Relaxed structures from a DFT study of an adlayer of atomic B on Ni(111)

They can include metastable forms and reference structures, such as a clean host or a free molecule. Learned potentials proposed many of the starting structures, and made any amorphous part.

A slab (B16Ni64, net moment 32.6 μB), relaxed in rev-vdW-DF2 with the first 32 atoms held:
80
Lattice="9.8909 0 0 -4.9455 8.5658 0 0 0 22.5" pbc="T T F"
Ni 0 0 6
Ni 2.473 0 6
Ni 4.946 0 6
Ni 7.418 0 6
Ni -1.236 2.141 6
Ni 1.236 2.141 6
Ni 3.709 2.141 6
Ni 6.182 2.141 6
Ni -2.473 4.283 6
Ni 0 4.283 6
Ni 2.473 4.283 6
Ni 4.946 4.283 6
Ni -3.709 6.424 6
Ni -1.236 6.424 6
Ni 1.236 6.424 6
Ni 3.709 6.424 6
Ni 0 1.428 8.019
Ni 2.473 1.428 8.019
Ni 4.946 1.428 8.019
Ni 7.418 1.428 8.019
Ni -1.236 3.569 8.019
Ni 1.236 3.569 8.019
Ni 3.709 3.569 8.019
Ni 6.182 3.569 8.019
Ni -2.473 5.71 8.019
Ni 0 5.71 8.019
Ni 2.473 5.71 8.019
Ni 4.946 5.71 8.019
Ni -3.709 7.852 8.019
Ni -1.236 7.852 8.019
Ni 1.236 7.852 8.019
Ni 3.709 7.852 8.019
Ni 3.702 0.701 10.023
Ni 6.183 0.724 10.032
Ni 8.66 0.702 10.028
Ni 2.485 2.847 10.024
Ni 4.949 2.84 10.008
Ni 0.019 2.864 10.031
Ni 7.412 2.859 10.046
Ni 1.239 4.994 10.048
Ni 3.712 5.013 10.014
Ni 6.213 5 10.014
Ni -2.459 7.136 10.014
Ni 0.005 7.132 10.014
Ni 2.492 7.134 10.029
Ni 1.225 0.712 10.07
Ni -1.23 4.977 10.088
Ni 4.958 7.14 10.065
Ni 4.959 4.284 11.936
Ni -1.208 2.151 11.988
Ni -1.19 6.443 12.03
Ni 1.232 6.467 12.042
Ni -0.026 8.549 12.014
Ni 2.402 8.563 12.048
Ni 3.736 2.089 12.069
Ni 1.254 2.152 12.1
Ni 2.53 4.273 12.052
Ni -3.601 6.41 12.051
Ni -2.442 8.537 12.088
Ni 9.834 0.052 12.227
Ni 6.153 2.092 12.181
Ni -2.432 4.314 12.243
Ni 0.041 4.341 12.204
Ni 3.798 6.371 12.19
B 4.96 3.1 13.571
B 2.016 5.578 13.638
B 2.548 7.144 13.577
B -3.771 7.768 13.591
B 1.592 0.803 13.68
B 7.591 1.673 13.67
B 3.288 3.097 13.738
B -1.397 3.244 13.671
B 5.902 4.648 13.706
B 0.237 3.136 13.804
B 6.742 3.165 13.815
B 5.406 6.202 13.846
B 8.171 0.153 13.866
B 4.329 7.474 13.891
B 1.764 3.997 13.951
B 1.747 2.36 14.156

A slab (B16Ni64, net moment 31.5 μB), relaxed in rev-vdW-DF2 with the first 32 atoms held:
80
Lattice="9.8909 0 0 -4.9455 8.5658 0 0 0 22.5" pbc="T T F"
Ni 0 0 6
Ni 2.473 0 6
Ni 4.946 0 6
Ni 7.418 0 6
Ni -1.236 2.141 6
Ni 1.236 2.141 6
Ni 3.709 2.141 6
Ni 6.182 2.141 6
Ni -2.473 4.283 6
Ni 0 4.283 6
Ni 2.473 4.283 6
Ni 4.946 4.283 6
Ni -3.709 6.424 6
Ni -1.236 6.424 6
Ni 1.236 6.424 6
Ni 3.709 6.424 6
Ni 0 1.428 8.019
Ni 2.473 1.428 8.019
Ni 4.946 1.428 8.019
Ni 7.418 1.428 8.019
Ni -1.236 3.569 8.019
Ni 1.236 3.569 8.019
Ni 3.709 3.569 8.019
Ni 6.182 3.569 8.019
Ni -2.473 5.71 8.019
Ni 0 5.71 8.019
Ni 2.473 5.71 8.019
Ni 4.946 5.71 8.019
Ni -3.709 7.852 8.019
Ni -1.236 7.852 8.019
Ni 1.236 7.852 8.019
Ni 3.709 7.852 8.019
Ni 1.235 0.686 10.022
Ni 3.733 0.697 10.015
Ni 6.206 0.733 10.048
Ni -0.025 2.846 10.012
Ni 4.953 2.824 10.038
Ni 2.475 2.857 10.03
Ni -1.234 4.993 9.978
Ni 1.258 4.99 10.046
Ni 3.683 4.999 10.045
Ni 6.174 5.007 10.002
Ni -2.46 7.124 10
Ni 0.036 7.148 10.015
Ni 8.689 0.713 10.084
Ni 7.405 2.85 10.065
Ni 2.495 7.134 10.067
Ni 4.944 7.141 10.078
Ni 1.175 2.111 11.971
Ni 3.664 2.068 12.04
Ni 4.889 4.243 11.962
Ni -0.001 4.31 12.001
Ni -2.438 4.361 12.017
Ni -1.151 6.401 11.989
Ni -2.411 8.543 12.025
Ni 5.008 0.058 12.098
Ni 7.424 0.056 12.059
Ni -3.629 6.442 12.063
Ni 1.258 6.4 12.114
Ni 8.592 2.162 12.152
Ni 3.75 6.35 12.186
Ni 9.859 0.034 12.334
Ni 2.426 4.252 12.277
Ni 6.171 2.198 12.352
B 1.912 1.145 13.611
B 4.047 3.234 13.607
B 0.856 3.412 13.563
B 5.241 5.443 13.566
B -1.853 7.303 13.628
B -0.141 7.286 13.569
B 1.496 7.733 13.582
B 3.243 7.689 13.628
B 2.428 2.736 13.743
B 7.397 3.298 13.722
B -0.828 3.4 13.657
B 5.638 3.679 13.839
B 4.878 7.14 13.835
B -3.45 8.124 13.818
B 6.806 4.88 14.041
B -3.388 6.504 14.232

A slab (B16Ni64, net moment 31.5 μB), relaxed in rev-vdW-DF2 with the first 32 atoms held:
80
Lattice="9.8909 0 0 -4.9455 8.5658 0 0 0 22.5" pbc="T T F"
Ni 0 0 6
Ni 2.473 0 6
Ni 4.946 0 6
Ni 7.418 0 6
Ni -1.236 2.141 6
Ni 1.236 2.141 6
Ni 3.709 2.141 6
Ni 6.182 2.141 6
Ni -2.473 4.283 6
Ni 0 4.283 6
Ni 2.473 4.283 6
Ni 4.946 4.283 6
Ni -3.709 6.424 6
Ni -1.236 6.424 6
Ni 1.236 6.424 6
Ni 3.709 6.424 6
Ni 0 1.428 8.019
Ni 2.473 1.428 8.019
Ni 4.946 1.428 8.019
Ni 7.418 1.428 8.019
Ni -1.236 3.569 8.019
Ni 1.236 3.569 8.019
Ni 3.709 3.569 8.019
Ni 6.182 3.569 8.019
Ni -2.473 5.71 8.019
Ni 0 5.71 8.019
Ni 2.473 5.71 8.019
Ni 4.946 5.71 8.019
Ni -3.709 7.852 8.019
Ni -1.236 7.852 8.019
Ni 1.236 7.852 8.019
Ni 3.709 7.852 8.019
Ni 1.247 0.72 10.01
Ni 6.169 0.709 10.037
Ni 8.645 0.703 10.032
Ni 4.948 2.838 10.024
Ni 0.001 2.852 10.03
Ni 2.482 2.868 10.045
Ni 7.43 2.855 10.037
Ni -1.223 4.989 10.048
Ni 3.717 4.987 10.011
Ni 6.198 4.984 10.042
Ni -2.466 7.126 10.038
Ni 2.469 7.128 10.015
Ni 4.97 7.138 9.998
Ni 3.714 0.706 10.058
Ni 1.24 4.996 10.069
Ni 0.01 7.142 10.064
Ni 1.284 2.127 12.05
Ni 6.214 2.114 12.049
Ni 4.93 4.229 12.046
Ni 3.775 6.459 11.986
Ni -4.933 8.556 12.022
Ni 3.698 2.147 12.107
Ni 8.601 2.082 12.091
Ni -2.417 4.255 12.125
Ni -0.007 4.292 12.112
Ni 2.535 4.315 12.148
Ni -1.21 6.405 12.064
Ni 6.163 6.417 12.113
Ni -2.528 8.529 12.075
Ni 2.403 8.53 12.06
Ni 1.203 6.434 12.152
Ni -0.018 8.556 12.194
B -0.159 2.838 13.49
B 6.199 3.878 13.65
B 2.565 7.007 13.566
B 3.645 8.339 13.598
B -0.332 1.153 13.713
B 2.535 1.315 13.674
B 5.206 2.568 13.7
B 5.177 5.349 13.727
B -3.004 5.431 13.742
B -2.277 6.918 13.677
B 4.315 1.202 13.811
B 1.157 3.863 13.75
B 1.902 5.379 13.767
B 3.585 5.553 13.787
B -1.431 8.326 13.762
B 1.153 2.083 14.163

A slab (B16Ni64, net moment 31.5 μB), relaxed in rev-vdW-DF2 with the first 32 atoms held:
80
Lattice="9.8909 0 0 -4.9455 8.5658 0 0 0 22.5" pbc="T T F"
Ni 0 0 6
Ni 2.473 0 6
Ni 4.946 0 6
Ni 7.418 0 6
Ni -1.236 2.141 6
Ni 1.236 2.141 6
Ni 3.709 2.141 6
Ni 6.182 2.141 6
Ni -2.473 4.283 6
Ni 0 4.283 6
Ni 2.473 4.283 6
Ni 4.946 4.283 6
Ni -3.709 6.424 6
Ni -1.236 6.424 6
Ni 1.236 6.424 6
Ni 3.709 6.424 6
Ni 0 1.428 8.019
Ni 2.473 1.428 8.019
Ni 4.946 1.428 8.019
Ni 7.418 1.428 8.019
Ni -1.236 3.569 8.019
Ni 1.236 3.569 8.019
Ni 3.709 3.569 8.019
Ni 6.182 3.569 8.019
Ni -2.473 5.71 8.019
Ni 0 5.71 8.019
Ni 2.473 5.71 8.019
Ni 4.946 5.71 8.019
Ni -3.709 7.852 8.019
Ni -1.236 7.852 8.019
Ni 1.236 7.852 8.019
Ni 3.709 7.852 8.019
Ni 1.245 0.708 10.013
Ni 3.725 0.704 10.016
Ni 6.183 0.713 10.039
Ni 4.962 2.845 10.016
Ni 2.473 2.855 10.01
Ni -1.235 4.995 10.039
Ni 3.718 4.991 10.014
Ni 6.198 4.987 10.016
Ni -2.457 7.128 10.016
Ni 4.945 7.137 10.01
Ni 8.657 0.716 10.059
Ni 7.438 2.843 10.063
Ni -0.001 2.851 10.059
Ni 1.238 5 10.06
Ni 0.02 7.126 10.063
Ni 2.47 7.134 10.06
Ni 2.462 0.005 12.033
Ni 3.714 2.138 12.017
Ni 4.934 4.289 12.034
Ni -3.705 6.42 12.017
Ni 1.292 2.133 12.074
Ni 6.223 2.088 12.108
Ni 2.505 4.238 12.075
Ni -2.407 4.272 12.108
Ni 0.007 4.277 12.081
Ni -1.196 6.37 12.108
Ni 3.762 6.417 12.075
Ni -4.911 8.52 12.074
Ni 0.066 8.556 12.108
Ni 2.481 8.562 12.081
Ni -1.228 2.136 12.213
Ni 1.243 6.42 12.217
B 6.29 3.503 13.504
B -1.129 7.787 13.502
B 1.141 0.768 13.677
B 4.037 0.939 13.667
B 4.913 2.454 13.669
B 1.061 3.67 13.675
B 3.617 5.049 13.677
B 6.508 5.221 13.668
B -2.506 6.736 13.667
B 3.533 7.952 13.675
B 9.238 0.846 13.764
B 0.176 2.283 13.765
B 1.822 5.128 13.768
B 2.651 6.564 13.768
B 4.982 4.26 14.139
B -2.438 8.546 14.136

A slab (B20Ni64, net moment 31.5 μB), relaxed in rev-vdW-DF2 with the first 32 atoms held:
84
Lattice="9.8909 0 0 -4.9455 8.5658 0 0 0 22.5" pbc="T T F"
Ni 0 0 6
Ni 2.473 0 6
Ni 4.946 0 6
Ni 7.418 0 6
Ni -1.236 2.141 6
Ni 1.236 2.141 6
Ni 3.709 2.141 6
Ni 6.182 2.141 6
Ni -2.473 4.283 6
Ni 0 4.283 6
Ni 2.473 4.283 6
Ni 4.946 4.283 6
Ni -3.709 6.424 6
Ni -1.236 6.424 6
Ni 1.236 6.424 6
Ni 3.709 6.424 6
Ni 0 1.428 8.019
Ni 2.473 1.428 8.019
Ni 4.946 1.428 8.019
Ni 7.418 1.428 8.019
Ni -1.236 3.569 8.019
Ni 1.236 3.569 8.019
Ni 3.709 3.569 8.019
Ni 6.182 3.569 8.019
Ni -2.473 5.71 8.019
Ni 0 5.71 8.019
Ni 2.473 5.71 8.019
Ni 4.946 5.71 8.019
Ni -3.709 7.852 8.019
Ni -1.236 7.852 8.019
Ni 1.236 7.852 8.019
Ni 3.709 7.852 8.019
Ni 1.201 0.736 9.997
Ni 3.753 0.731 9.963
Ni 6.181 0.715 10.044
Ni 1.252 4.977 10.034
Ni 3.713 4.987 10.035
Ni -2.453 7.098 9.956
Ni 0.002 7.131 10.048
Ni 2.466 7.14 9.992
Ni 4.961 7.152 10.027
Ni 8.667 0.714 10.072
Ni 0.011 2.835 10.087
Ni 2.474 2.838 10.073
Ni 4.954 2.868 10.07
Ni 7.425 2.855 10.062
Ni -1.235 4.984 10.062
Ni 6.189 4.988 10.069
Ni 2.491 0.005 11.77
Ni 3.683 6.461 11.981
Ni 7.417 0.006 12.064
Ni 3.765 2.084 12.107
Ni 6.181 2.12 12.115
Ni 2.546 4.249 12.122
Ni -0.001 4.258 12.082
Ni -1.232 6.382 12.145
Ni 1.266 6.383 12.068
Ni -3.618 6.453 12.058
Ni 0.004 0.039 12.242
Ni 8.637 2.151 12.175
Ni 7.414 4.277 12.175
Ni 4.966 4.388 12.222
Ni 0.014 8.559 12.15
Ni 1.239 2.151 12.309
B 4.96 6.023 13.381
B -2.409 7.486 13.525
B 3.432 0.439 13.553
B 1.643 0.468 13.569
B 7.43 1.27 13.671
B 3.756 3.289 13.701
B -1.173 3.613 13.715
B 0.061 5.906 13.651
B 1.031 7.658 13.668
B 7.144 2.941 13.827
B 5.471 3.291 13.765
B 2.511 6.613 13.845
B 4.045 7.416 13.824
B -4.128 7.514 13.815
B -0.666 7.472 13.818
B 2.602 1.91 13.86
B 1.945 3.463 13.897
B 1.699 5.165 13.894
B 0.317 4.233 14.161
B 2.568 8.267 14.183

A slab (B20Ni64, net moment 31.8 μB), relaxed in rev-vdW-DF2 with the first 32 atoms held:
84
Lattice="9.8909 0 0 -4.9455 8.5658 0 0 0 22.5" pbc="T T F"
Ni 0 0 6
Ni 2.473 0 6
Ni 4.946 0 6
Ni 7.418 0 6
Ni -1.236 2.141 6
Ni 1.236 2.141 6
Ni 3.709 2.141 6
Ni 6.182 2.141 6
Ni -2.473 4.283 6
Ni 0 4.283 6
Ni 2.473 4.283 6
Ni 4.946 4.283 6
Ni -3.709 6.424 6
Ni -1.236 6.424 6
Ni 1.236 6.424 6
Ni 3.709 6.424 6
Ni 0 1.428 8.019
Ni 2.473 1.428 8.019
Ni 4.946 1.428 8.019
Ni 7.418 1.428 8.019
Ni -1.236 3.569 8.019
Ni 1.236 3.569 8.019
Ni 3.709 3.569 8.019
Ni 6.182 3.569 8.019
Ni -2.473 5.71 8.019
Ni 0 5.71 8.019
Ni 2.473 5.71 8.019
Ni 4.946 5.71 8.019
Ni -3.709 7.852 8.019
Ni -1.236 7.852 8.019
Ni 1.236 7.852 8.019
Ni 3.709 7.852 8.019
Ni 6.201 0.727 10.012
Ni 8.68 0.713 10.024
Ni 0.014 2.835 10.037
Ni 4.944 2.807 9.996
Ni -1.24 4.982 10.015
Ni 1.246 4.997 10.028
Ni 3.678 5.011 9.982
Ni 6.22 5.022 9.986
Ni 0 7.142 10.013
Ni 2.478 7.131 10.039
Ni 1.257 0.704 10.086
Ni 3.692 0.727 10.076
Ni 2.483 2.858 10.08
Ni 7.421 2.856 10.065
Ni -2.479 7.146 10.078
Ni 4.955 7.131 10.066
Ni 4.958 4.283 11.792
Ni 7.421 0.002 12.012
Ni 5.008 0.079 11.991
Ni -0.011 4.262 12.004
Ni -1.236 6.356 12.019
Ni 0.083 0.014 12.133
Ni 1.279 2.109 12.117
Ni -1.194 2.174 12.111
Ni 3.726 6.416 12.133
Ni 1.26 6.479 12.096
Ni 6.187 2.155 12.179
Ni -2.469 4.303 12.161
Ni 2.521 4.32 12.212
Ni -3.671 6.421 12.222
Ni 3.728 2.127 12.267
Ni -2.303 8.472 12.331
B -0.724 7.629 13.421
B 8.724 0.761 13.491
B 5.876 4.815 13.549
B 1.203 5.091 13.476
B 4.984 3.256 13.561
B 4.096 4.796 13.594
B 1.411 3.452 13.733
B 3.928 7.684 13.738
B 0.973 7.859 13.676
B 7.524 1.849 13.829
B -1.464 3.44 13.772
B -0.037 6.151 13.76
B 2.242 2.002 13.949
B 3.275 3.316 13.892
B 6.686 3.313 13.858
B 4.911 6.275 13.872
B -4.13 7.728 13.852
B 1.752 0.469 14.008
B 7.355 0.041 14.12
B -0.119 4.361 14.138

A slab (B20Ni64, net moment 33.2 μB), relaxed in rev-vdW-DF2 with the first 32 atoms held:
84
Lattice="9.8909 0 0 -4.9455 8.5658 0 0 0 22.5" pbc="T T F"
Ni 0 0 6
Ni 2.473 0 6
Ni 4.946 0 6
Ni 7.418 0 6
Ni -1.236 2.141 6
Ni 1.236 2.141 6
Ni 3.709 2.141 6
Ni 6.182 2.141 6
Ni -2.473 4.283 6
Ni 0 4.283 6
Ni 2.473 4.283 6
Ni 4.946 4.283 6
Ni -3.709 6.424 6
Ni -1.236 6.424 6
Ni 1.236 6.424 6
Ni 3.709 6.424 6
Ni 0 1.428 8.019
Ni 2.473 1.428 8.019
Ni 4.946 1.428 8.019
Ni 7.418 1.428 8.019
Ni -1.236 3.569 8.019
Ni 1.236 3.569 8.019
Ni 3.709 3.569 8.019
Ni 6.182 3.569 8.019
Ni -2.473 5.71 8.019
Ni 0 5.71 8.019
Ni 2.473 5.71 8.019
Ni 4.946 5.71 8.019
Ni -3.709 7.852 8.019
Ni -1.236 7.852 8.019
Ni 1.236 7.852 8.019
Ni 3.709 7.852 8.019
Ni 1.219 0.727 9.995
Ni 3.741 0.72 9.986
Ni 8.667 0.717 10.048
Ni 4.954 2.821 9.986
Ni 3.686 5.013 9.994
Ni 6.21 5.005 10.003
Ni -2.471 7.093 9.99
Ni 6.188 0.709 10.063
Ni 0.004 2.862 10.06
Ni 2.478 2.853 10.06
Ni 7.415 2.85 10.065
Ni -1.233 4.986 10.076
Ni 1.229 4.994 10.056
Ni 0.002 7.144 10.056
Ni 2.483 7.141 10.06
Ni 4.951 7.132 10.098
Ni 4.95 4.259 11.833
Ni -2.44 8.529 11.825
Ni 7.437 0.028 12.072
Ni 1.265 2.137 12.129
Ni 3.749 2.111 12.087
Ni -1.252 2.168 12.11
Ni -0.023 4.293 12.15
Ni 2.494 4.284 12.12
Ni 7.426 4.26 12.134
Ni -1.208 6.412 12.118
Ni 1.211 6.442 12.086
Ni 6.212 2.122 12.167
Ni 6.176 6.402 12.242
Ni 3.732 6.45 12.218
Ni 0.05 8.541 12.154
Ni -4.912 8.556 12.155
B 2.505 0.954 13.588
B 5.934 3.7 13.604
B 4.974 5.258 13.589
B -1.447 7.922 13.598
B -3.33 7.965 13.572
B 8.838 0.895 13.696
B 4.054 3.752 13.671
B 1.507 5.223 13.708
B -0.082 2.309 13.795
B 3.29 5.263 13.8
B 2.304 6.685 13.823
B 4.236 0.848 13.907
B 5.04 2.298 13.927
B 0.833 3.738 13.867
B 6.718 5.152 13.878
B -2.347 6.537 13.866
B 2.988 8.137 13.931
B 0.76 0.791 13.981
B 3.32 2.312 14.223
B 1.59 2.279 14.29
